Relaxed structures from a DFT study of interstitial Zn in Si (Fd-3m)

They can include metastable forms and reference structures, such as a clean host or a free molecule. Learned potentials proposed many of the starting structures, and made any amorphous part.

A periodic cell (Si256Zn, charge +2), relaxed in r2SCAN:
257
Lattice="-10.8885 10.8885 10.8885 10.8885 -10.8885 10.8885 10.8885 10.8885 -10.8885" pbc="T T T"
Si 12.189 9.467 -6.865
Si 13.61 8.121 -5.444
Si 8.154 8.165 -5.447
Si 10.843 10.888 -5.444
Si 8.155 13.611 -5.441
Si 5.442 16.333 -5.443
Si 9.524 4.078 -4.08
Si 6.8 6.803 -4.08
Si 12.231 6.791 -4.065
Si 9.513 9.509 -4.065
Si 6.796 12.249 -4.084
Si 2.722 5.444 -2.724
Si 8.164 5.442 -2.724
Si 13.612 5.433 -2.721
Si 5.441 8.168 -2.724
Si 10.877 8.156 -2.712
Si 2.721 10.888 -2.721
Si 8.154 10.891 -2.721
Si 5.439 13.611 -2.721
Si 14.97 1.36 -1.36
Si 6.803 4.082 -1.364
Si 12.245 4.078 -1.359
Si 17.691 4.079 -1.362
Si 4.079 6.808 -1.364
Si 9.517 6.796 -1.351
Si 1.361 9.528 -1.36
Si 6.8 9.524 -1.359
Si 4.081 12.248 -1.361
Si 1.363 14.968 -1.364
Si 6.801 14.97 -1.362
Si 14.96 6.786 -1.342
Si 12.231 9.509 -1.347
Si 9.508 12.238 -1.342
Si 10.889 0.001 0
Si 16.33 -0.001 0
Si 2.724 2.723 -0.011
Si 8.175 2.728 -0.009
Si 13.611 2.72 0
Si 19.052 2.719 -0.001
Si 0.001 5.446 -0.001
Si 10.89 5.442 0.002
Si 16.338 5.434 0.01
Si 5.449 5.454 -0.009
Si 2.722 8.168 0
Si 8.164 8.169 0.002
Si 0.001 10.887 0
Si 5.441 10.889 0
Si 2.72 13.609 0
Si 8.156 13.616 0.01
Si 5.441 16.331 -0.001
Si 2.718 19.054 -0.011
Si 6.823 1.35 1.343
Si 1.342 1.379 1.347
Si 4.071 4.102 1.343
Si 1.371 17.675 1.343
Si 14.97 -1.361 1.361
Si 12.249 1.36 1.361
Si 17.688 1.364 1.359
Si 9.53 4.082 1.363
Si 14.967 4.079 1.365
Si 1.357 6.81 1.359
Si 6.803 6.808 1.363
Si 12.245 6.803 1.366
Si -1.359 9.53 1.365
Si 4.081 9.528 1.361
Si 9.524 9.524 1.366
Si 1.361 12.248 1.361
Si 6.801 12.246 1.365
Si -1.361 14.968 1.363
Si 4.085 14.967 1.359
Si 10.89 -2.721 2.724
Si 16.327 -2.723 2.722
Si 2.721 0 2.678
Si 8.176 0.002 2.721
Si 13.61 0 2.722
Si 19.043 -0.003 2.721
Si -0.011 2.732 2.712
Si 10.892 2.723 2.722
Si 16.329 2.72 2.724
Si 5.503 2.782 2.662
Si -2.725 5.446 2.725
Si 13.611 5.444 2.724
Si 2.724 5.455 2.721
Si 8.175 5.454 2.716
Si 0.001 8.169 2.724
Si 5.444 8.17 2.722
Si 10.889 8.168 2.725
Si -2.723 10.887 2.724
Si 2.721 10.888 2.722
Si 8.165 10.889 2.724
Si -0.002 13.606 2.722
Si 5.441 13.608 2.724
Si 2.718 16.322 2.721
Si -0.061 18.994 2.662
Si 4.142 1.42 4.024
Si 14.97 -4.084 4.084
Si 6.818 -1.379 4.066
Si 12.251 -1.362 4.083
Si 17.684 -1.361 4.084
Si -1.376 1.378 4.066
Si 9.535 1.36 4.084
Si 14.968 1.361 4.083
Si 1.342 4.097 4.066
Si 6.823 4.102 4.094
Si 12.249 4.083 4.084
Si 17.688 4.085 4.08
Si -1.364 6.809 4.08
Si 4.082 6.814 4.084
Si 9.53 6.808 4.087
Si 14.97 6.805 4.084
Si -4.084 9.528 4.084
Si 1.36 9.53 4.083
Si 6.805 9.528 4.084
Si -1.362 12.248 4.084
Si 4.082 12.246 4.083
Si 9.526 12.249 4.084
Si -4.088 14.968 4.087
Si 1.361 14.963 4.084
Si 6.806 14.967 4.08
Si -1.381 17.675 4.094
Si 10.889 -5.445 5.446
Si 16.33 -5.445 5.443
Si 8.176 -2.723 5.447
Si 13.61 -2.723 5.445
Zn 2.721 -0.001 5.444
Si 5.488 0 5.445
Si 10.894 0 5.444
Si 16.325 0 5.445
Si 8.176 2.723 5.442
Si 13.61 2.723 5.445
Si 2.721 2.767 5.445
Si 10.889 5.444 5.443
Si -0.002 5.455 5.447
Si 5.444 5.455 5.442
Si -2.723 8.168 5.445
Si 2.721 8.172 5.444
Si 8.166 8.168 5.443
Si -5.445 10.888 5.444
Si -0.002 10.888 5.444
Si 5.444 10.888 5.445
Si -2.723 13.609 5.443
Si 2.721 13.604 5.445
Si 8.165 13.609 5.446
Si -0.002 16.321 5.442
Si 5.444 16.322 5.447
Si 14.97 -6.805 6.805
Si 6.823 -4.102 6.795
Si 12.249 -4.084 6.805
Si 9.535 -1.361 6.805
Si 14.968 -1.362 6.806
Si 6.818 1.379 6.823
Si 12.252 1.361 6.806
Si -1.381 4.101 6.795
Si 4.1 4.097 6.823
Si 9.531 4.085 6.808
Si 14.97 4.083 6.805
Si -4.088 6.808 6.802
Si 1.361 6.814 6.805
Si 6.806 6.81 6.809
Si 12.249 6.805 6.805
Si -1.362 9.528 6.805
Si 4.082 9.53 6.806
Si 9.526 9.528 6.805
Si -4.084 12.248 6.805
Si 1.36 12.246 6.806
Si 6.805 12.248 6.805
Si 4.082 14.963 6.805
Si 4.142 -1.421 6.865
Si 1.3 1.421 6.865
Si 8.175 -5.454 8.173
Si 5.503 -2.783 8.227
Si 10.892 -2.723 8.167
Si 2.721 0 8.211
Si 8.176 -0.003 8.167
Si 5.454 2.732 8.177
Si 10.89 2.72 8.165
Si -0.061 2.782 8.227
Si 8.167 5.446 8.164
Si 13.609 5.444 8.165
Si -2.733 5.454 8.173
Si 2.718 5.455 8.167
Si -5.447 8.168 8.164
Si -0.002 8.17 8.167
Si 5.441 8.169 8.165
Si 10.887 8.165 8.162
Si -2.723 10.889 8.165
Si 2.721 10.888 8.167
Si 8.165 10.887 8.165
Si -5.445 13.611 8.162
Si 0.001 13.608 8.165
Si 5.444 13.606 8.167
Si 9.524 -9.525 9.523
Si 12.245 -6.804 9.523
Si 9.53 -4.082 9.526
Si 6.823 -1.35 9.546
Si 4.1 1.379 9.541
Si 9.531 1.364 9.53
Si 1.371 4.102 9.546
Si 6.814 4.092 9.537
Si -6.803 6.803 9.523
Si -1.361 6.808 9.526
Si 4.085 6.81 9.53
Si 9.528 6.806 9.524
Si -4.082 9.524 9.523
Si 1.361 9.528 9.528
Si 6.801 9.53 9.524
Si -6.807 12.249 9.519
Si -1.359 12.246 9.524
Si 2.724 -2.723 10.9
Si 8.175 -2.728 10.898
Si -0.002 0.002 10.9
Si 5.444 -0.003 10.9
Si 2.718 2.723 10.9
Si 8.167 2.719 10.89
Si 5.441 5.446 10.89
Si 10.882 5.434 10.879
Si -0.007 5.454 10.898
Si -2.721 8.169 10.887
Si 2.72 8.168 10.889
Si 8.156 8.16 10.879
Si -5.444 10.891 10.878
Si 10.887 10.885 10.878
Si 9.517 -6.796 12.24
Si -4.075 6.796 12.24
Si -6.788 9.509 12.236
Si -1.357 9.524 12.248
Si 9.508 9.538 12.231
Si 6.803 -4.082 12.253
Si 4.082 -1.361 12.258
Si 1.361 1.36 12.258
Si 6.806 1.364 12.254
Si -1.361 4.082 12.253
Si 4.085 4.085 12.254
Si 1.363 6.808 12.253
Si 6.801 6.806 12.251
Si 5.444 -2.723 13.615
Si 2.721 0 13.617
Si -0.002 2.723 13.615
Si 5.441 2.72 13.613
Si -2.721 5.442 13.613
Si 2.72 5.444 13.613
Si 8.156 5.434 13.605
Si -5.435 8.156 13.601
Si 1.36 -1.362 14.975
Si 4.082 1.361 14.975
Si 1.361 4.083 14.973
Si -6.788 6.791 14.954
Si -1.358 6.803 14.969
Si 2.721 -2.723 16.333
Si -0.002 0 16.333
Si 2.721 2.722 16.333
Si 4.082 -1.362 17.691
Si 1.36 1.361 17.691
Si -1.359 4.079 17.691
Si 2.721 0 19.049
Si 0.001 2.72 19.053
Si 1.361 -1.361 20.408

A periodic cell (Si256Zn, charge +1, net moment 1 μB), relaxed in r2SCAN:
257
Lattice="-10.8885 10.8885 10.8885 10.8885 -10.8885 10.8885 10.8885 10.8885 -10.8885" pbc="T T T"
Si 9.515 6.792 -6.793
Si 8.161 8.162 -5.439
Si 9.526 4.08 -4.081
Si 14.971 4.08 -4.081
Si 6.8 6.801 -4.078
Si 12.244 6.786 -4.063
Si 4.079 9.527 -4.08
Si 9.515 9.516 -4.068
Si 6.784 12.245 -4.061
Si 10.889 2.72 -2.721
Si 16.332 2.72 -2.721
Si 8.169 5.444 -2.722
Si 13.614 5.433 -2.71
Si 5.443 8.169 -2.721
Si 10.891 8.164 -2.713
Si 2.719 10.89 -2.72
Si 8.162 10.891 -2.713
Si 5.431 13.616 -2.709
Si 9.528 1.36 -1.361
Si 14.968 1.361 -1.362
Si 6.808 4.083 -1.361
Si 12.248 4.077 -1.355
Si 4.083 6.808 -1.361
Si 9.527 6.803 -1.357
Si 1.359 9.528 -1.36
Si 6.802 9.527 -1.356
Si 4.076 12.248 -1.353
Si 1.36 14.969 -1.362
Si 2.78 2.781 -0.058
Si 5.451 0.003 -0.002
Si 10.888 0 0.001
Si 8.169 2.723 -0.001
Si 13.609 2.719 0.004
Si 10.889 5.443 0.003
Si 0.002 5.452 -0.001
Si 5.455 5.455 -0.004
Si 2.722 8.169 0
Si 8.169 8.169 0.001
Si -0.001 10.889 0.001
Si 5.441 10.889 0.004
Si 2.717 13.61 0.005
Si 1.418 1.42 1.304
Si 9.528 -1.36 1.362
Si 14.965 -1.361 1.362
Si 6.81 1.361 1.361
Si 12.247 1.36 1.363
Si 17.679 1.373 1.351
Si 4.102 4.103 1.367
Si 9.527 4.082 1.362
Si 14.967 4.086 1.362
Si 1.361 6.811 1.362
Si 6.81 6.81 1.363
Si 12.247 6.805 1.363
Si -1.361 9.529 1.363
Si 4.082 9.527 1.363
Si 9.527 9.528 1.363
Si 1.358 12.248 1.364
Si 6.804 12.248 1.363
Si -1.363 14.968 1.361
Si 4.084 14.968 1.362
Si 1.371 17.68 1.351
Si 5.45 -2.724 2.726
Si 10.887 -2.722 2.723
Zn -0.001 0.003 2.724
Si 2.76 0.001 2.722
Si 8.168 -0.001 2.722
Si 13.607 0 2.724
Si 19.015 0.001 2.724
Si 5.451 2.724 2.719
Si 10.888 2.722 2.723
Si 16.324 2.725 2.727
Si -0.002 2.762 2.724
Si 8.168 5.445 2.722
Si 13.607 5.445 2.724
Si -2.726 5.453 2.726
Si 2.724 5.452 2.72
Si -0.002 8.17 2.723
Si 5.444 8.168 2.721
Si 10.887 8.167 2.723
Si -2.723 10.889 2.722
Si 2.721 10.888 2.723
Si 8.165 10.888 2.723
Si -0.001 13.609 2.723
Si 5.444 13.609 2.725
Si 2.723 16.325 2.726
Si -0.001 19.017 2.723
Si 9.527 -4.083 4.083
Si 14.968 -4.085 4.084
Si 1.418 -1.418 4.142
Si 6.809 -1.362 4.084
Si 12.247 -1.36 4.083
Si 17.678 -1.372 4.096
Si -1.421 1.42 4.144
Si 4.096 1.372 4.095
Si 9.528 1.36 4.083
Si 14.965 1.362 4.085
Si 1.371 4.098 4.096
Si 6.807 4.085 4.084
Si 12.248 4.083 4.083
Si -1.363 6.811 4.085
Si 4.084 6.809 4.084
Si 9.527 6.805 4.083
Si -4.084 9.529 4.083
Si 1.358 9.529 4.083
Si 6.804 9.528 4.083
Si -1.361 12.249 4.082
Si 4.082 12.249 4.084
Si 1.36 14.967 4.084
Si 10.889 -5.443 5.443
Si 16.332 -5.444 5.442
Si 8.169 -2.723 5.446
Si 13.609 -2.719 5.442
Si 5.451 -0.003 5.447
Si 10.887 0 5.445
Si 16.324 0.004 5.448
Si 2.725 2.727 5.449
Si 8.166 2.718 5.441
Si 13.606 2.723 5.447
Si 5.443 5.444 5.442
Si 10.886 5.443 5.443
Si -0.005 5.453 5.448
Si -2.725 8.17 5.446
Si 2.717 8.167 5.442
Si 8.164 8.165 5.442
Si -5.445 10.89 5.442
Si -0.001 10.889 5.445
Si 5.442 10.888 5.444
Si -2.72 13.61 5.441
Si 2.722 13.608 5.446
Si 0.002 16.325 5.447
Si 2.78 -2.78 5.504
Si -0.002 0.001 5.485
Si -2.783 2.782 5.505
Si 9.526 -6.803 6.803
Si 6.808 -4.084 6.807
Si 12.247 -4.077 6.8
Si 4.102 -1.356 6.826
Si 9.527 -1.36 6.806
Si 1.371 1.373 6.82
Si 6.807 1.361 6.808
Si 12.247 1.36 6.806
Si -1.358 4.104 6.826
Si 4.086 4.087 6.81
Si 9.527 4.078 6.8
Si 14.966 4.084 6.807
Si -4.085 6.809 6.807
Si 1.36 6.809 6.808
Si 6.803 6.805 6.802
Si 12.248 6.804 6.803
Si -1.361 9.529 6.806
Si 4.076 9.529 6.8
Si 9.526 9.528 6.801
Si -4.078 12.248 6.799
Si 1.36 12.249 6.806
Si 6.802 12.25 6.803
Si 8.168 -5.444 8.168
Si 13.615 -5.433 8.156
Si 5.455 -2.727 8.178
Si 10.889 -2.72 8.166
Si 2.724 -0.003 8.175
Si 8.167 -0.001 8.168
Si -0.005 2.725 8.175
Si 5.443 2.72 8.167
Si 10.886 2.721 8.166
Si 2.718 5.444 8.167
Si 8.161 5.434 8.156
Si 13.606 5.445 8.167
Si -2.729 5.456 8.179
Si -5.446 8.169 8.167
Si -0.003 8.169 8.168
Si 5.432 8.162 8.156
Si 10.884 8.164 8.159
Si -2.721 10.89 8.166
Si 2.719 10.888 8.167
Si 8.163 10.886 8.16
Si -5.434 13.615 8.155
Si 9.515 -9.516 9.515
Si 6.8 -6.801 9.525
Si 12.244 -6.786 9.508
Si 4.083 -4.083 9.532
Si 9.527 -4.08 9.526
Si 1.36 -1.361 9.534
Si 6.81 -1.36 9.534
Si -1.363 1.361 9.534
Si 4.084 1.362 9.531
Si 9.526 1.361 9.528
Si -4.086 4.084 9.533
Si 1.36 4.085 9.531
Si 6.804 4.08 9.527
Si -6.803 6.801 9.524
Si -1.361 6.811 9.534
Si 4.078 6.805 9.528
Si 9.531 6.786 9.508
Si -4.081 9.527 9.526
Si 1.36 9.528 9.528
Si 6.784 9.533 9.509
Si -6.786 12.244 9.508
Si 8.107 8.109 10.831
Si 8.161 -8.161 10.885
Si 5.443 -5.444 10.892
Si 2.722 -2.723 10.893
Si 8.169 -2.721 10.892
Si -0.001 0 10.892
Si 5.444 -0.001 10.891
Si -2.725 2.723 10.893
Si 2.717 2.719 10.89
Si 8.164 2.72 10.888
Si -5.446 5.444 10.893
Si -0.003 5.445 10.891
Si 5.432 5.433 10.884
Si 10.884 5.437 10.887
Si -8.164 8.162 10.884
Si -2.723 8.17 10.893
Si 2.718 8.165 10.889
Si 5.436 10.886 10.887
Si 9.515 -6.791 12.24
Si 6.802 -4.079 12.25
Si -6.793 9.516 12.239
Si 9.468 9.471 12.193
Si 4.082 -1.36 12.251
Si 1.359 1.36 12.251
Si 6.804 1.361 12.251
Si -1.362 4.083 12.251
Si 4.076 4.078 12.251
Si -4.081 6.803 12.251
Si 1.359 6.805 12.251
Si 6.784 6.786 12.255
Si 5.442 -2.719 13.612
Si 2.72 0 13.611
Si -0.001 2.722 13.611
Si 5.442 2.721 13.61
Si -2.721 5.443 13.613
Si 2.719 5.443 13.61
Si 8.162 5.437 13.608
Si 5.435 8.164 13.609
Si 6.784 -6.785 14.968
Si 4.076 -4.077 14.971
Si 1.359 -1.36 14.971
Si -1.361 1.36 14.971
Si 4.082 1.361 14.971
Si -4.079 4.078 14.972
Si 1.359 4.083 14.971
Si 6.802 4.08 14.972
Si -6.787 6.786 14.968
Si 5.431 -5.433 16.339
Si 2.717 -2.719 16.333
Si -0.001 0 16.33
Si -2.72 2.719 16.333
Si 2.722 2.723 16.33
Si -5.434 5.433 16.339
Si 4.084 -1.361 17.691
Si 1.36 1.361 17.689
Si 4.083 4.083 17.691
Si 2.724 0.003 19.048
Si 0.002 2.725 19.048
Si 1.371 -1.372 20.403
Si -0.001 0.001 21.739

A periodic cell (Si256Zn), relaxed in r2SCAN:
257
Lattice="-10.8885 10.8885 10.8885 10.8885 -10.8885 10.8885 10.8885 10.8885 -10.8885" pbc="T T T"
Si 5.444 5.446 -5.447
Si 10.891 5.439 -5.44
Si 8.166 8.167 -5.444
Si 5.438 10.892 -5.44
Si 9.528 4.081 -4.08
Si 14.973 4.079 -4.08
Si 6.805 6.806 -4.083
Si 12.248 6.785 -4.062
Si 4.08 9.53 -4.08
Si 9.521 9.522 -4.068
Si 6.783 12.249 -4.062
Si 10.888 2.72 -2.72
Si 16.333 2.719 -2.72
Si 8.168 5.446 -2.723
Si 13.613 5.432 -2.709
Si 5.444 8.17 -2.723
Si 10.891 8.163 -2.716
Si 2.719 10.89 -2.72
Si 8.161 10.892 -2.716
Si 5.431 13.615 -2.709
Si 2.717 16.334 -2.72
Si 9.527 1.36 -1.36
Si 6.808 4.086 -1.362
Si 12.25 4.075 -1.352
Si 4.084 6.809 -1.363
Si 9.528 6.803 -1.358
Si 1.359 9.529 -1.36
Si 6.802 9.53 -1.358
Si 4.074 12.251 -1.352
Si 2.778 2.779 -0.056
Si 5.448 0.004 -0.003
Si 10.887 0 0.002
Si 8.167 2.723 0
Si 13.611 2.717 0.006
Si 0.002 5.449 -0.003
Si 10.889 5.443 0.003
Si 5.455 5.457 -0.003
Si 2.722 8.169 0
Si 8.17 8.171 -0.001
Si -0.001 10.888 0.002
Si 5.441 10.89 0.003
Si 2.716 13.612 0.006
Si 1.414 1.415 1.308
Si 9.526 -1.359 1.364
Si 14.968 -1.362 1.361
Si 6.806 1.362 1.361
Si 12.248 1.359 1.364
Si 17.678 1.366 1.357
Si 4.102 4.104 1.362
Si 9.527 4.083 1.363
Si 14.968 4.085 1.364
Si 1.361 6.807 1.361
Si 6.812 6.813 1.361
Si 12.247 6.806 1.363
Si -1.36 9.527 1.364
Si 4.081 9.529 1.363
Si 9.528 9.529 1.362
Si 1.358 12.25 1.364
Si 6.804 12.249 1.363
Si 4.084 14.97 1.364
Si 1.365 17.679 1.357
Si 5.448 -2.726 2.727
Si 10.887 -2.721 2.723
Zn -0.001 0 2.723
Si 2.754 0 2.723
Si 8.165 0 2.723
Si 13.61 0 2.723
Si 19.02 0 2.723
Si 5.448 2.726 2.72
Si 10.887 2.721 2.723
Si 16.326 2.726 2.726
Si -0.001 2.756 2.723
Si -2.727 5.449 2.727
Si 2.725 5.449 2.719
Si 8.167 5.446 2.722
Si 13.607 5.446 2.724
Si -0.001 8.166 2.723
Si 5.445 8.169 2.721
Si 10.887 8.168 2.723
Si -2.722 10.888 2.723
Si 2.719 10.888 2.723
Si 8.166 10.889 2.723
Si -0.001 13.611 2.723
Si 5.445 13.609 2.724
Si 2.725 16.328 2.727
Si -0.001 19.021 2.723
Si 9.527 -4.083 4.083
Si 1.414 -1.415 4.138
Si 6.806 -1.362 4.085
Si 12.248 -1.359 4.082
Si 17.678 -1.366 4.089
Si -1.417 1.415 4.138
Si 4.097 1.366 4.089
Si 9.526 1.359 4.082
Si 14.968 1.362 4.085
Si 1.365 4.098 4.089
Si 6.806 4.085 4.082
Si 12.247 4.083 4.083
Si -1.364 6.807 4.085
Si 4.084 6.807 4.082
Si 9.527 6.806 4.083
Si -4.084 9.529 4.083
Si 1.358 9.527 4.082
Si 6.804 9.528 4.083
Si -1.36 12.25 4.082
Si 4.081 12.248 4.083
Si 1.361 14.97 4.085
Si -1.368 17.679 4.089
Si 10.889 -5.442 5.443
Si 8.167 -2.723 5.446
Si 13.611 -2.717 5.44
Si 5.448 -0.003 5.449
Si 10.887 0 5.444
Si 2.72 2.722 5.445
Si 8.163 2.717 5.44
Si 13.607 2.723 5.446
Si -0.005 5.449 5.449
Si 5.441 5.443 5.442
Si 10.886 5.443 5.443
Si -2.725 8.169 5.446
Si 2.716 8.165 5.44
Si 8.164 8.165 5.443
Si -5.444 10.89 5.443
Si -0.001 10.888 5.444
Si 5.441 10.887 5.443
Si -2.719 13.612 5.44
Si 2.722 13.608 5.446
Si 2.778 -2.779 5.502
Si -0.001 0 5.479
Si -2.781 2.779 5.502
Si 9.528 -6.803 6.804
Si 14.972 -6.803 6.802
Si 6.808 -4.086 6.808
Si 12.25 -4.075 6.798
Si 4.102 -1.361 6.827
Si 9.527 -1.36 6.806
Si 1.365 1.366 6.821
Si 6.806 1.359 6.808
Si 12.247 1.36 6.806
Si -1.362 4.104 6.827
Si 4.081 4.082 6.805
Si 9.525 4.075 6.798
Si 14.966 4.085 6.808
Si -4.087 6.809 6.809
Si 1.357 6.807 6.808
Si 6.802 6.803 6.802
Si 12.246 6.803 6.804
Si -6.805 9.53 6.804
Si -1.362 9.529 6.806
Si 4.074 9.526 6.798
Si 9.525 9.526 6.804
Si 1.359 12.248 6.806
Si 6.802 12.247 6.804
Si -4.077 12.251 6.799
Si 10.891 -8.163 8.162
Si 8.168 -5.446 8.169
Si 13.613 -5.432 8.155
Si 5.455 -2.726 8.18
Si 10.889 -2.72 8.166
Si 2.725 -0.004 8.172
Si 8.167 -0.002 8.169
Si -0.005 2.726 8.172
Si 5.441 2.719 8.166
Si 10.886 2.72 8.166
Si 2.717 5.442 8.166
Si 8.161 5.432 8.155
Si -2.727 5.457 8.179
Si -5.447 8.17 8.169
Si -0.003 8.168 8.169
Si 5.431 8.162 8.155
Si 10.884 8.163 8.162
Si -8.164 10.892 8.162
Si -2.721 10.89 8.166
Si 2.719 10.887 8.165
Si 8.161 10.885 8.162
Si -5.433 13.615 8.155
Si 6.805 -6.806 9.529
Si 12.248 -6.785 9.508
Si 4.084 -4.086 9.532
Si 9.528 -4.081 9.526
Si 1.361 -1.362 9.53
Si 6.812 -1.363 9.536
Si -1.364 1.362 9.53
Si 4.084 1.359 9.53
Si 9.527 1.36 9.529
Si -4.087 4.086 9.532
Si 1.357 4.085 9.53
Si 6.802 4.079 9.526
Si 12.246 4.081 9.526
Si -6.807 6.806 9.529
Si -1.364 6.813 9.536
Si 4.078 6.803 9.526
Si 9.526 6.785 9.508
Si -4.083 9.53 9.526
Si 1.359 9.528 9.529
Si 6.783 9.527 9.508
Si -6.786 12.249 9.508
Si 4.08 12.247 9.526
Si 8.108 8.109 10.832
Si 8.165 -8.167 10.89
Si 5.445 -5.446 10.893
Si 2.722 -2.723 10.892
Si 8.17 -2.724 10.894
Si -0.001 0 10.889
Si 5.445 -0.002 10.892
Si -2.725 2.723 10.892
Si 2.716 2.717 10.888
Si 8.164 2.72 10.888
Si -5.447 5.446 10.893
Si -0.003 5.446 10.891
Si 5.431 5.432 10.885
Si 10.884 5.439 10.886
Si -8.168 8.167 10.89
Si -2.725 8.171 10.894
Si 2.718 8.165 10.888
Si 5.438 10.885 10.885
Si 9.521 -6.791 12.245
Si 4.074 4.075 12.249
Si 9.525 4.081 12.249
Si -6.792 9.522 12.245
Si 9.472 9.473 12.196
Si 6.802 -4.081 12.253
Si 4.081 -1.36 12.252
Si 1.358 1.359 12.25
Si 6.804 1.36 12.251
Si -1.362 4.083 12.252
Si -4.083 6.803 12.253
Si 1.359 6.806 12.251
Si 6.783 6.785 12.25
Si 5.441 -2.72 13.613
Si 2.719 0 13.612
Si -0.001 2.721 13.611
Si 5.441 2.72 13.61
Si -2.721 5.443 13.613
Si 2.719 5.443 13.61
Si 8.161 5.439 13.608
Si 5.438 8.163 13.608
Si 6.783 -6.785 14.972
Si 4.074 -4.075 14.974
Si 1.358 -1.359 14.973
Si -1.36 1.359 14.973
Si 4.081 1.36 14.971
Si -4.077 4.075 14.974
Si 1.359 4.083 14.971
Si 6.802 4.081 14.97
Si -6.786 6.785 14.972
Si 4.08 6.803 14.97
Si 5.431 -5.432 16.338
Si 2.716 -2.717 16.335
Si -0.001 0 16.334
Si -2.719 2.717 16.335
Si 2.722 2.723 16.331
Si -5.433 5.432 16.338
Si 1.361 1.362 17.693
Si 1.365 -1.366 20.402
Si -1.368 1.366 20.402
Si -0.001 0 21.744
